Relaxed structures from a DFT study of these cases:
- solid Zr(acac)3(OiPr); molecular crystal, 4 formula units per primitive cell
- gaseous Zr(acac)3(OiPr); 4 formula units per primitive cell

They can include metastable forms, forms that only their symmetry keeps from distorting, and reference structures, such as a clean host or a free molecule. Many lattices were held, and may come from another functional.

The crystal (ZrC18H28O7), relaxed in rev-vdW-DF2 with the lattice free:
{"group": "Pna2_1", "cell": {"a": 8.352, "b": 29.491, "c": 8.161}, "sites": [["C", "4a", 0.0121, 0.1314, 0.4157], ["C", "4a", 0.0172, 0.7585, 0.3563], ["C", "4a", 0.0185, 0.0438, 0.0531], ["C", "4a", 0.0205, 0.3551, 0.1237], ["C", "4a", 0.0237, 0.6542, 0.799], ["C", "4a", 0.0285, 0.2137, 0.9874], ["C", "4a", 0.0669, 0.6285, 0.3404], ["C", "4a", 0.0974, 0.6345, 0.5094], ["C", "4a", 0.1051, 0.9883, 0.5552], ["C", "4a", 0.1085, 0.5128, 0.015], ["C", "4a", 0.1288, 0.7726, 0.2383], ["C", "4a", 0.1378, 0.2317, 0.1187], ["C", "4a", 0.1407, 0.8847, 0.9998], ["C", "4a", 0.165, 0.7429, 0.0928], ["C", "4a", 0.1816, 0.032, 0.1182], ["C", "4a", 0.2088, 0.6237, 0.2287], ["C", "4a", 0.2132, 0.9257, 0.9138], ["C", "4a", 0.2393, 0.478, 0.0021], ["H", "4a", 0.0114, 0.8598, 0.7868], ["H", "4a", 0.0219, 0.3733, 0.3778], ["H", "4a", 0.0309, 0.5047, 0.1206], ["H", "4a", 0.0326, 0.5115, 0.9049], ["H", "4a", 0.0353, 0.3144, 0.3408], ["H", "4a", 0.0357, 0.2752, 0.8456], ["H", "4a", 0.0613, 0.1613, 0.479], ["H", "4a", 0.0799, 0.022, 0.6041], ["H", "4a", 0.0824, 0.2258, 0.2396], ["H", "4a", 0.0893, 0.7125, 0.0903], ["H", "4a", 0.1034, 0.1043, 0.419], ["H", "4a", 0.1264, 0.9537, 0.9078], ["H", "4a", 0.1472, 0.7627, 0.9793], ["H", "4a", 0.1539, 0.657, 0.8157], ["H", "4a", 0.1555, 0.5473, 0.0324], ["H", "4a", 0.1645, 0.2679, 0.1028], ["H", "4a", 0.17, 0.6224, 0.1005], ["H", "4a", 0.1803, 0.4373, 0.4813], ["H", "4a", 0.1871, 0.9971, 0.1648], ["H", "4a", 0.2075, 0.1522, 0.7459], ["H", "4a", 0.2079, 0.2328, 0.596], ["H", "4a", 0.2129, 0.056, 0.2166], ["H", "4a", 0.2217, 0.093, 0.7593], ["H", "4a", 0.2223, 0.6334, 0.5487], ["H", "4a", 0.2283, 0.5366, 0.5208], ["H", "4a", 0.2285, 0.8565, 0.9979], ["H", "4a", 0.2481, 0.9167, 0.7877], ["H", "4a", 0.2489, 0.7125, 0.6163], ["O", "4a", 0.0014, 0.0846, 0.9992], ["O", "4a", 0.0158, 0.828, 0.5026], ["O", "4a", 0.0721, 0.3721, 0.7748], ["O", "4a", 0.1089, 0.8953, 0.1674], ["O", "4a", 0.1715, 0.3517, 0.0877], ["O", "4a", 0.1973, 0.4393, 0.9439], ["O", "4a", 0.2062, 0.8102, 0.2468], ["Zr", "4a", 0.1837, 0.8747, 0.384]]}

A free molecule (18 C, 28 H, 7 O and 1 Zr atoms), relaxed in rev-vdW-DF2:
54
pbc="F F F"
H 3.607 -1.689 3.074
H -2.152 -3.014 -2.314
H -0.326 2.7 -3.791
H 2.72 -3.879 2.849
H 0.964 -3.872 2.476
H 2.128 -4.223 1.19
H 3.65 1.773 3.024
H 4.764 1.331 1.722
H 4.759 0.38 3.246
H -3.952 -1.775 0.359
H -2.996 -3.094 1.05
H -3.709 -3.282 -0.586
H -0.661 -3.018 -4.132
H 1.044 -2.795 -3.618
H 0.172 -1.444 -4.358
H -2.68 2.625 -3.559
H -3.212 2.711 -1.847
H -3.245 1.157 -2.694
H 2.869 3.298 -2.52
H 1.986 3.102 -4.071
H 2.982 1.768 -3.4
H -1.852 3.094 1.105
H -1.077 3.352 2.694
H -2.837 3.043 2.597
H -2.536 0.992 4.21
H -0.778 1.321 4.281
H -1.366 -0.28 3.749
H -2.379 0.739 1.719
O 1.142 -1.793 0.841
O 2.338 0.597 1.021
O -1.379 -1.139 0.322
O 0.433 -1.001 -1.764
O -1.228 1.19 -0.97
O 1.444 1.492 -1.246
O -0.342 0.992 1.667
C 2.926 -1.293 2.322
C -1.55 -2.304 -1.747
C -0.17 2.189 -2.842
C 1.998 -2.159 1.727
C 3.067 0.045 1.918
C -1.981 -1.957 -0.45
C -0.365 -1.837 -2.327
C -1.295 1.793 -2.095
C 1.139 2.053 -2.363
C 1.966 -3.618 2.096
C 4.133 0.918 2.524
C -3.238 -2.576 0.109
C 0.056 -2.314 -3.692
C -2.684 2.099 -2.596
C 2.301 2.597 -3.15
C -1.858 2.787 2.161
C -1.569 0.801 3.717
C -1.59 1.288 2.271
Zr 0.419 0.131 0.088

A free molecule (18 C, 28 H, 7 O and 1 Zr atoms), relaxed in rev-vdW-DF2:
54
pbc="F F F"
H 3.821 3.266 -0.206
H -0.481 -2.175 3.753
H -1.265 -3.974 -2.085
H 3.992 3.154 2.159
H 2.426 2.747 2.938
H 3.682 1.508 2.804
H 2.348 3.002 -3.332
H 3.609 1.761 -3.36
H 3.939 3.343 -2.574
H -2.789 0.359 3.318
H -1.39 1.152 4.055
H -1.864 -0.49 4.601
H 0.966 -3.938 3.184
H 2.361 -3.396 2.193
H 1.018 -4.247 1.416
H -3.351 -3.816 -0.979
H -3.97 -2.133 -0.892
H -3.253 -2.874 0.547
H 1.253 -2.637 -4.107
H 0.636 -4.199 -3.472
H 2.077 -3.413 -2.748
H -3.127 0.801 -1.893
H -2.636 2.342 -2.654
H -4.043 2.298 -1.548
H -2.897 4.139 -0.067
H -1.502 4.153 -1.188
H -1.248 3.822 0.548
H -2.524 1.693 0.353
O 1.754 0.99 1.069
O 1.777 1.051 -1.609
O -0.763 0.357 1.615
O 0.921 -1.678 0.782
O -1.577 -1.084 -0.472
O 0.696 -1.291 -1.922
O -0.84 1.592 -0.815
C 3.071 2.476 -0.228
C -0.286 -1.638 2.825
C -0.958 -2.986 -1.745
C 2.642 1.915 0.982
C 2.631 1.995 -1.474
C -0.899 -0.38 2.647
C 0.605 -2.21 1.909
C -1.835 -2.251 -0.925
C 0.242 -2.454 -2.232
C 3.233 2.372 2.289
C 3.179 2.572 -2.752
C -1.785 0.177 3.733
C 1.268 -3.528 2.212
C -3.18 -2.82 -0.551
C 1.088 -3.238 -3.2
C -3.039 1.886 -1.735
C -1.931 3.663 -0.3
C -2.109 2.169 -0.558
Zr 0.305 0.095 -0.307
